Relaxed structures from a DFT study of F on O's site in amorphous In-Ga-Zn oxide (In:Ga:Zn = 1:4:1)

They can include metastable forms and reference structures, such as a clean host or a free molecule. Learned potentials proposed many of the starting structures, and made any amorphous part.

A periodic cell (FGa48In12O101Zn12, charge +1), relaxed in r2SCAN:
174
Lattice="13.0809 0 0 0 13.0809 0 0 0 13.0809" pbc="T T T"
O 5.464 1.394 0.035
O 4.381 8.404 0.124
Ga 1.23 10.999 0.254
O 9.147 1.901 0.456
O 2.115 12.615 0.598
O 12.755 1.816 0.674
O 9.302 8.534 0.664
O 1.428 7.148 0.789
O 3.346 3.705 1.063
Ga 4.908 4.684 1.112
O 4.644 11.284 1.192
O 7.902 12.841 1.189
O 9.297 5.101 1.336
Zn 6.549 11.426 1.372
O 6.451 3.839 1.474
O 12.48 5.727 1.504
O 11.859 8.443 1.469
Ga 11.318 12.144 1.483
In 6.772 1.711 1.571
O 12.979 11.488 1.593
O 1.895 9.926 1.701
Ga 4.946 7.92 1.768
O 6.762 8.199 1.819
Ga 9.867 1.996 2.179
Ga 10.936 5.047 2.205
O 4.532 6.159 2.211
Ga 0.286 7.313 2.227
Ga 10.242 9.082 2.171
Ga 12.852 2.317 2.403
Ga 3.497 10.507 2.38
O 10.291 10.872 2.373
Ga 1.891 13.044 2.352
O 10.571 0.38 2.53
O 3.256 1.248 2.527
O 11.201 3.217 2.511
Zn 7.835 4.495 2.602
Ga 2.821 3.006 2.664
Zn 8.901 12.162 2.787
O 8.317 2.507 2.992
Zn 0.326 10.167 2.988
O 1.072 3.427 3.058
O 0.412 0.702 3.193
O 4.309 9.025 3.158
O 7.206 10.77 3.23
O 6.062 0.797 3.307
Ga 7.401 8.918 3.349
O 3.048 11.969 3.468
O 1.741 6.312 3.584
O 9.191 8.555 3.576
Ga 3.504 5.763 3.727
O 0.137 8.359 3.745
Ga 4.383 0.239 3.818
O 10.739 5.761 3.896
O 3.714 3.917 4.01
O 7.745 5.683 4.06
Zn 9.224 6.871 4.454
Zn 7.409 1.672 4.567
Zn 0.771 4.616 4.56
O 8.459 12.718 4.623
O 0.115 11.23 4.66
Ga 13.079 13.071 4.854
O 6.616 8.577 5.005
Ga 7.084 11.476 4.95
O 6.355 3.266 5.096
O 4.386 6.542 5.138
Ga 1.129 7.53 5.1
In 4.501 8.667 5.231
O 3.998 1.22 5.348
O 12.241 3.589 5.252
O 5.418 12.12 5.296
Ga 10.899 4.782 5.447
O 11.48 0.7 5.464
Ga 7.405 4.703 5.537
Ga 4.606 2.952 5.59
O 2.494 8.672 5.724
Ga 9.747 0.334 5.759
O 1.01 5.898 5.996
O 1.003 0.873 6.145
O 8.689 1.768 6.129
O 9.191 4.41 6.203
Ga 0.417 10.329 6.224
O 8.98 7.411 6.359
O 7.81 10.541 6.429
Ga 7.634 8.673 6.567
Ga 5.112 0.246 6.668
O 11.51 5.949 6.749
O 0.247 8.546 6.716
In 12.521 2.228 6.825
O 3.738 4.123 6.768
Ga 4.599 5.753 6.782
O 6.439 5.466 6.915
O 1.778 11.406 6.972
O 4.752 9.726 7.064
O 5.248 1.929 7.396
Ga 9.214 2.974 7.431
O 12.1 10.695 7.405
O 9.75 12.517 7.393
Ga 0.156 5.561 7.636
Zn 2.127 8.13 7.643
Ga 3.319 10.693 7.645
Ga 10.2 6.826 7.653
O 0.598 3.751 7.832
Ga 1.316 13.055 7.817
Ga 8.162 11.688 7.862
F 4.043 12.401 7.922
O 6.819 12.946 7.867
O 4.038 6.917 8.06
O 12.55 0.463 8.204
O 10.845 2.6 8.186
O 6.981 8.116 8.203
Ga 11.364 12.096 8.172
In 2.579 3.312 8.293
Zn 12.201 8.994 8.337
Ga 6.642 1.619 8.529
O 7.853 3.008 8.633
In 7.423 6.111 8.616
O 2.213 1.356 8.733
O 1.555 6.576 8.665
O 10.408 8.361 8.662
O 9.415 5.671 8.887
In 5.046 8.664 8.97
O 2.777 9.556 8.989
O 12.276 6.126 9.219
O 8.584 10.677 9.309
O 1.554 12.16 9.697
Ga 3.16 6.264 9.764
In 11.348 1.326 9.851
O 3.207 4.402 9.933
O 0.278 8.973 9.88
Ga 9.427 9.12 10.001
O 11.078 12.244 9.969
O 6.433 5.276 10.148
Ga 0.468 7.152 10.224
O 6.133 1.855 10.293
O 5.371 10.162 10.313
Ga 1.459 10.376 10.377
Ga 1.751 0.786 10.473
Zn 7.104 3.515 10.483
In 10.856 5.4 10.489
O 4.552 7.315 10.556
O 0.082 1.619 10.837
In 7.231 10.717 10.921
O 9.693 1.336 11.096
O 8.021 8.709 11.094
O 1.999 6.743 11.234
O 10.735 9.604 11.248
Ga 5.935 0.536 11.547
Ga 5.685 6.263 11.506
Ga 11.458 11.29 11.468
O 7.577 12.698 11.505
O 11.332 3.649 11.63
O 4.567 12.417 11.606
O 2.756 1.677 11.709
O 8.458 4.111 11.735
O 9.811 6.539 11.823
O 12.451 6.715 11.774
O 0.134 11.025 11.823
In 3.069 3.708 11.966
O 2.425 10.011 11.977
Ga 9.719 2.86 12.083
Ga 12.951 2.769 12.262
O 1.021 4.205 12.338
In 4.531 10.395 12.278
O 4.673 5.032 12.399
Ga 8.977 0.152 12.618
Zn 2.601 8.037 12.594
In 11.044 8.047 12.628
O 7.026 6.679 12.739
Ga 8.563 5.633 12.797
O 10.553 12.214 12.837
O 6.761 10.173 12.925
Zn 3.692 0.44 13.034
Ga 0.518 5.845 12.964
Ga 7.597 8.506 13.052

A periodic cell (FGa48In12O101Zn12, charge +1), relaxed in HSE06:
174
Lattice="13.0809 0 0 0 13.0809 0 0 0 13.0809" pbc="T T T"
O 5.474 1.37 0.037
O 4.355 8.409 0.139
Ga 1.227 11.03 0.256
O 9.183 1.886 0.434
O 12.748 1.851 0.65
O 2.113 12.639 0.62
O 9.284 8.529 0.653
O 1.392 7.158 0.801
O 3.335 3.7 1.074
Ga 4.894 4.676 1.122
O 4.651 11.269 1.177
O 7.897 12.85 1.181
O 9.288 5.1 1.349
Zn 6.557 11.414 1.355
O 6.424 3.821 1.5
O 12.457 5.724 1.508
O 11.814 8.423 1.465
Ga 11.297 12.121 1.468
In 6.754 1.702 1.58
O 12.94 11.44 1.557
O 1.905 9.964 1.703
Ga 4.933 7.914 1.77
O 6.746 8.193 1.814
Ga 9.875 1.984 2.159
Ga 10.924 5.029 2.219
O 4.527 6.153 2.219
Ga 0.221 7.329 2.206
Ga 10.208 9.078 2.161
Ga 12.863 2.314 2.381
Ga 3.515 10.511 2.377
O 10.26 10.862 2.353
Ga 1.944 13.066 2.374
O 10.574 0.368 2.51
O 11.204 3.202 2.51
O 3.281 1.268 2.574
Zn 7.825 4.481 2.608
Ga 2.826 3.018 2.688
Zn 8.894 12.169 2.778
O 8.321 2.491 2.963
Zn 0.346 10.18 2.988
O 1.072 3.409 3.069
O 0.425 0.69 3.168
O 4.312 9.026 3.161
O 7.197 10.763 3.228
O 6.076 0.801 3.318
Ga 7.379 8.915 3.343
O 3.09 11.976 3.466
O 1.761 6.287 3.616
O 9.165 8.541 3.561
O 0.149 8.353 3.729
Ga 4.407 0.245 3.849
Ga 3.521 5.755 3.751
O 10.728 5.745 3.907
O 3.72 3.915 4.035
O 7.747 5.662 4.077
Zn 9.215 6.869 4.455
Zn 7.425 1.689 4.561
Zn 0.767 4.621 4.565
O 8.478 12.693 4.622
O 0.136 11.243 4.655
Ga 0.003 0.001 4.836
Ga 7.099 11.469 4.947
O 6.605 8.584 5.003
O 6.362 3.269 5.118
Ga 1.141 7.522 5.082
O 4.403 6.536 5.159
In 4.497 8.655 5.23
O 12.235 3.602 5.274
O 5.447 12.131 5.306
O 4.017 1.214 5.377
O 11.488 0.695 5.454
Ga 10.895 4.789 5.468
Ga 4.623 2.941 5.627
Ga 7.406 4.704 5.56
Ga 9.76 0.318 5.746
O 2.5 8.653 5.713
O 0.98 5.915 6.008
O 0.997 0.883 6.134
O 8.709 1.754 6.111
O 9.191 4.397 6.22
Ga 0.426 10.344 6.218
O 8.969 7.422 6.363
O 7.808 10.534 6.43
Ga 7.616 8.671 6.565
Ga 5.137 0.237 6.685
O 0.262 8.568 6.705
In 12.525 2.229 6.818
O 3.755 4.113 6.802
Ga 4.604 5.749 6.803
O 11.489 5.958 6.771
O 6.442 5.46 6.941
O 1.787 11.418 6.966
O 4.732 9.71 7.061
O 5.291 1.917 7.396
Ga 9.221 2.946 7.421
O 12.11 10.71 7.389
O 9.76 12.5 7.377
Ga 0.142 5.575 7.645
Zn 2.122 8.126 7.635
Ga 3.318 10.695 7.645
Ga 10.185 6.85 7.659
O 0.586 3.764 7.831
Ga 1.324 13.069 7.803
Ga 8.176 11.679 7.857
F 4.062 12.39 7.926
O 6.837 12.934 7.877
O 4.023 6.912 8.068
O 12.56 0.466 8.193
O 10.852 2.573 8.169
O 6.952 8.112 8.194
Ga 11.376 12.105 8.157
In 2.55 3.343 8.306
Zn 12.212 9.01 8.32
Ga 6.661 1.598 8.545
O 7.884 2.968 8.642
In 7.413 6.13 8.631
O 2.21 1.38 8.715
O 1.543 6.586 8.677
O 10.414 8.385 8.655
O 9.401 5.718 8.908
In 5.025 8.657 8.97
O 2.774 9.566 8.984
O 12.273 6.14 9.233
O 8.579 10.683 9.314
O 1.566 12.181 9.685
In 11.353 1.32 9.836
Ga 3.141 6.273 9.778
O 0.281 8.994 9.875
O 3.174 4.412 9.95
Ga 9.447 9.148 10
O 11.097 12.245 9.953
O 6.443 5.265 10.146
Ga 0.461 7.177 10.229
O 6.155 1.836 10.301
O 5.375 10.129 10.326
Ga 1.743 0.809 10.448
Ga 1.461 10.398 10.377
Zn 7.12 3.506 10.472
In 10.855 5.42 10.487
O 4.56 7.291 10.548
O 0.077 1.645 10.815
In 7.225 10.702 10.916
O 9.708 1.332 11.076
O 8.048 8.719 11.09
O 1.986 6.773 11.239
O 10.751 9.609 11.254
Ga 5.679 6.234 11.502
Ga 11.471 11.299 11.459
O 7.585 12.675 11.508
Ga 5.952 0.521 11.553
O 11.323 3.665 11.604
O 4.587 12.402 11.6
O 2.753 1.689 11.687
O 8.447 4.091 11.761
O 9.818 6.516 11.844
O 12.444 6.739 11.78
O 0.15 11.064 11.807
In 3.053 3.712 11.978
O 2.421 10.033 11.979
Ga 9.725 2.852 12.062
Ga 12.941 2.793 12.237
O 1.014 4.224 12.34
In 4.527 10.385 12.276
O 4.667 5.015 12.407
Ga 8.982 0.148 12.61
In 11.017 8.047 12.623
Zn 2.57 8.06 12.618
O 7.029 6.672 12.719
Ga 8.561 5.618 12.805
O 10.548 12.206 12.822
O 6.753 10.156 12.911
Zn 3.686 0.431 12.991
Ga 0.498 5.857 12.967
Ga 7.587 8.495 13.037

A periodic cell (FGa48In12O101Zn12, charge -1), relaxed in r2SCAN:
174
Lattice="13.0809 0 0 0 13.0809 0 0 0 13.0809" pbc="T T T"
O 4.409 8.363 0.111
Ga 1.286 10.956 0.24
O 9.173 1.903 0.505
O 2.159 12.59 0.529
O 12.806 1.819 0.738
O 9.328 8.56 0.68
O 1.442 7.135 0.753
O 3.314 3.693 0.988
Ga 4.879 4.668 1.069
O 4.682 11.249 1.221
O 9.265 5.112 1.348
O 7.944 12.846 1.287
Zn 6.601 11.408 1.376
O 6.414 3.829 1.479
O 12.449 5.761 1.493
O 11.898 8.484 1.455
In 6.745 1.69 1.581
Ga 11.394 12.192 1.561
O 1.894 9.883 1.69
O 0.029 11.632 1.693
Ga 4.98 7.926 1.763
O 6.791 8.211 1.835
Ga 9.832 2.003 2.249
Ga 10.908 5.082 2.219
O 4.522 6.16 2.152
Ga 0.33 7.322 2.218
Ga 10.283 9.093 2.185
Ga 1.767 13.014 2.278
Ga 3.488 10.506 2.385
O 10.381 10.885 2.428
O 3.166 1.222 2.51
Ga 12.812 2.343 2.465
O 11.167 3.246 2.523
O 10.59 0.406 2.596
Ga 2.768 2.985 2.571
Zn 7.806 4.485 2.601
Zn 8.94 12.131 2.868
O 8.263 2.51 3.012
Zn 0.37 10.185 3.027
O 1.054 3.473 3.051
O 4.304 9.017 3.146
O 0.39 0.763 3.256
O 5.979 0.851 3.312
O 7.255 10.797 3.256
Ga 7.424 8.95 3.367
O 2.922 11.957 3.413
O 1.722 6.337 3.54
O 9.215 8.547 3.572
Ga 3.482 5.807 3.662
O 0.128 8.37 3.737
Ga 4.319 0.183 3.825
O 3.734 3.934 3.857
O 10.717 5.772 3.925
O 7.736 5.644 4.083
Zn 9.178 6.879 4.497
Zn 7.363 1.625 4.619
Zn 0.754 4.604 4.577
O 0.067 11.243 4.681
O 8.397 12.766 4.657
Ga 13.047 0.003 4.891
O 6.64 8.569 5.009
Ga 6.949 11.575 4.963
O 4.405 6.564 5.052
Ga 1.11 7.557 5.112
O 5.202 12.023 5.115
O 6.342 3.205 5.247
In 4.504 8.713 5.231
O 3.994 1.249 5.339
O 12.213 3.563 5.269
Ga 4.517 3.005 5.371
O 11.447 0.635 5.543
Ga 10.909 4.797 5.482
Ga 7.409 4.671 5.571
O 2.495 8.642 5.693
Ga 9.692 0.358 5.818
O 8.864 1.954 5.969
O 0.98 5.906 5.954
O 0.964 0.855 6.201
O 9.191 4.53 6.277
Ga 0.328 10.391 6.276
O 9.005 7.524 6.388
O 7.652 10.643 6.466
O 3.745 4.157 6.613
Ga 7.602 8.764 6.602
Ga 4.606 5.776 6.698
O 0.229 8.596 6.707
Ga 4.715 0.086 6.796
O 11.544 5.926 6.812
In 12.533 2.239 6.887
O 6.444 5.527 6.885
O 4.731 9.719 7.054
O 1.684 11.376 7.083
O 6.725 0.233 7.173
Ga 9.196 3.01 7.435
O 11.924 10.687 7.409
O 9.549 12.653 7.511
Ga 0.276 5.493 7.649
Ga 10.18 6.796 7.644
Zn 2.143 8.35 7.645
Ga 3.539 11.089 7.645
O 0.801 3.696 7.731
O 4.682 1.839 7.761
Ga 7.881 11.833 7.914
Ga 1.177 12.992 7.885
O 4.077 6.89 8.017
O 12.411 0.415 8.217
O 10.821 2.666 8.244
In 2.86 3.071 8.193
O 6.96 8.152 8.218
Ga 11.153 12.062 8.221
Zn 12.216 9.003 8.347
Ga 6.403 1.667 8.373
O 7.678 3.044 8.448
In 7.391 6.155 8.612
O 1.587 6.687 8.588
O 2.033 1.297 8.787
O 10.535 8.196 8.799
O 9.388 5.661 8.904
In 4.97 8.695 8.938
O 2.871 9.749 8.933
O 8.681 10.621 9.186
O 12.439 5.886 9.297
F 6.595 12.104 9.28
Ga 3.165 6.209 9.655
O 3.213 4.348 9.833
O 0.365 8.953 9.839
O 1.449 12.147 9.802
In 11.305 1.31 9.869
Ga 9.479 9.137 9.97
O 11.037 12.236 10.04
O 6.459 5.265 10.149
O 6.249 1.782 10.235
Ga 0.504 7.12 10.195
Ga 1.556 10.348 10.34
Zn 7.137 3.48 10.395
Ga 1.671 0.778 10.535
In 10.863 5.413 10.483
O 4.51 7.265 10.507
O 5.43 9.942 10.458
In 7.284 10.708 10.841
O 0.004 1.597 10.916
O 9.682 1.354 11.135
O 8.1 8.706 11.098
O 2.014 6.648 11.197
O 10.762 9.617 11.25
Ga 6.025 0.47 11.493
Ga 5.671 6.269 11.478
Ga 11.48 11.292 11.524
O 4.621 12.383 11.588
O 7.652 12.632 11.647
O 2.745 1.687 11.697
O 11.307 3.692 11.727
O 8.417 4.09 11.743
O 12.461 6.77 11.753
In 3.027 3.738 11.882
O 9.838 6.508 11.866
O 0.12 10.918 11.906
O 2.466 9.969 11.965
Ga 9.7 2.871 12.125
Ga 12.904 2.778 12.315
O 0.988 4.204 12.34
In 4.584 10.37 12.309
O 4.665 5.02 12.357
Zn 2.654 7.966 12.525
In 11.052 8.068 12.625
Ga 9.016 0.141 12.716
O 7.021 6.696 12.719
Ga 8.541 5.623 12.787
Ga 0.492 5.855 12.941
O 6.817 10.185 12.922
O 10.624 12.243 12.918
Zn 3.732 0.439 12.973
Ga 7.633 8.523 13.024
O 5.521 1.361 13.06

A periodic cell (FGa48In12O101Zn12, charge -1), relaxed in HSE06:
174
Lattice="13.0809 0 0 0 13.0809 0 0 0 13.0809" pbc="T T T"
O 4.384 8.371 0.127
Ga 1.267 10.993 0.252
O 9.213 1.884 0.478
O 2.15 12.617 0.567
O 12.792 1.859 0.702
O 9.312 8.534 0.672
O 1.414 7.139 0.768
O 3.304 3.694 0.997
Ga 4.866 4.667 1.079
O 4.684 11.237 1.205
O 7.932 12.855 1.274
O 9.265 5.108 1.356
Zn 6.602 11.398 1.363
O 6.385 3.815 1.507
O 12.441 5.739 1.502
O 11.858 8.443 1.46
Ga 11.356 12.152 1.54
In 6.724 1.683 1.588
O 13.048 11.563 1.647
O 1.903 9.92 1.692
Ga 4.968 7.928 1.767
O 6.775 8.208 1.836
Ga 9.839 1.983 2.226
Ga 10.903 5.057 2.233
O 4.509 6.162 2.157
Ga 0.293 7.309 2.22
Ga 10.252 9.073 2.178
Ga 1.843 13.049 2.317
Ga 12.822 2.334 2.432
Ga 3.501 10.511 2.381
O 10.331 10.863 2.403
O 11.17 3.222 2.528
O 10.583 0.383 2.572
O 3.199 1.253 2.567
Ga 2.77 3.004 2.589
Zn 7.803 4.47 2.602
Zn 8.92 12.132 2.861
O 8.268 2.492 2.979
Zn 0.371 10.186 3.017
O 1.05 3.449 3.063
O 0.393 0.737 3.216
O 4.307 9.023 3.153
O 5.995 0.854 3.322
O 7.239 10.791 3.261
Ga 7.404 8.947 3.366
O 2.974 11.969 3.42
O 1.72 6.317 3.558
O 9.189 8.531 3.562
Ga 3.484 5.814 3.678
O 0.134 8.362 3.728
Ga 4.353 0.192 3.869
O 3.73 3.946 3.877
O 10.711 5.751 3.936
O 7.74 5.623 4.094
Zn 9.175 6.872 4.497
Zn 7.377 1.637 4.61
Zn 0.741 4.604 4.582
O 0.086 11.253 4.67
O 8.405 12.747 4.66
Ga 13.039 0.009 4.867
O 6.628 8.579 5.013
Ga 6.961 11.565 4.971
O 4.41 6.565 5.065
Ga 1.108 7.554 5.109
O 5.231 12.045 5.146
In 4.498 8.706 5.234
O 6.347 3.212 5.254
O 12.207 3.574 5.296
O 4.018 1.261 5.37
Ga 4.527 3.016 5.38
O 11.445 0.627 5.527
Ga 10.903 4.801 5.507
Ga 7.41 4.673 5.589
O 2.499 8.624 5.685
Ga 9.696 0.344 5.811
O 8.868 1.936 5.962
O 0.954 5.917 5.961
O 0.952 0.863 6.177
O 9.189 4.51 6.289
Ga 0.342 10.406 6.264
O 8.995 7.528 6.39
O 7.65 10.637 6.479
O 3.765 4.157 6.633
Ga 7.591 8.762 6.603
Ga 4.612 5.783 6.712
O 0.243 8.617 6.698
Ga 4.731 0.095 6.829
O 11.528 5.937 6.828
In 12.548 2.246 6.886
O 6.447 5.524 6.904
O 4.713 9.703 7.057
O 1.697 11.389 7.068
O 6.736 0.234 7.213
Ga 9.197 2.981 7.427
O 11.941 10.704 7.39
O 9.557 12.634 7.498
Ga 10.176 6.825 7.649
Zn 2.149 8.351 7.642
O 0.803 3.708 7.735
Ga 0.274 5.502 7.659
Ga 3.543 11.09 7.651
O 4.688 1.839 7.797
Ga 7.884 11.829 7.924
Ga 1.19 13.004 7.86
O 4.065 6.894 8.022
O 12.424 0.422 8.201
O 10.824 2.64 8.226
In 2.867 3.089 8.204
O 6.942 8.145 8.212
Ga 11.17 12.073 8.199
Zn 12.23 9.023 8.334
Ga 6.407 1.665 8.399
O 7.697 3.021 8.458
In 7.389 6.167 8.622
O 1.582 6.694 8.598
O 2.03 1.317 8.758
O 10.534 8.239 8.779
O 9.384 5.708 8.919
In 4.961 8.692 8.941
O 2.871 9.76 8.935
O 8.68 10.635 9.208
O 12.432 5.916 9.302
F 6.57 12.055 9.273
Ga 3.154 6.218 9.667
O 3.199 4.357 9.847
O 0.368 8.972 9.837
O 1.474 12.168 9.78
In 11.312 1.304 9.851
Ga 9.498 9.162 9.976
O 11.065 12.234 10.017
O 6.479 5.257 10.148
Ga 0.503 7.144 10.2
O 6.268 1.772 10.254
Ga 1.555 10.373 10.345
Zn 7.158 3.474 10.397
Ga 1.665 0.799 10.501
In 10.867 5.428 10.475
O 4.529 7.239 10.496
O 5.433 9.905 10.476
In 7.273 10.692 10.842
O 0.004 1.621 10.884
O 9.694 1.351 11.107
O 8.124 8.715 11.097
O 2.011 6.684 11.199
O 10.781 9.615 11.263
Ga 6.032 0.458 11.501
Ga 5.673 6.241 11.475
Ga 11.491 11.297 11.51
O 4.631 12.369 11.587
O 7.654 12.616 11.639
O 2.739 1.697 11.672
O 11.303 3.7 11.686
O 8.418 4.074 11.768
O 12.461 6.786 11.761
In 3.023 3.738 11.888
O 9.85 6.488 11.874
O 0.142 10.972 11.878
O 2.459 9.995 11.972
Ga 9.713 2.86 12.101
Ga 12.903 2.803 12.279
O 0.991 4.223 12.329
In 4.577 10.36 12.307
O 4.667 5.001 12.364
Zn 2.62 7.997 12.552
In 11.034 8.06 12.626
Ga 9.013 0.136 12.703
O 7.029 6.687 12.703
Ga 8.549 5.614 12.793
Zn 3.72 0.43 12.933
Ga 0.479 5.863 12.945
O 6.814 10.17 12.914
O 10.607 12.227 12.894
Ga 7.627 8.513 13.012
O 5.524 1.34 13.067
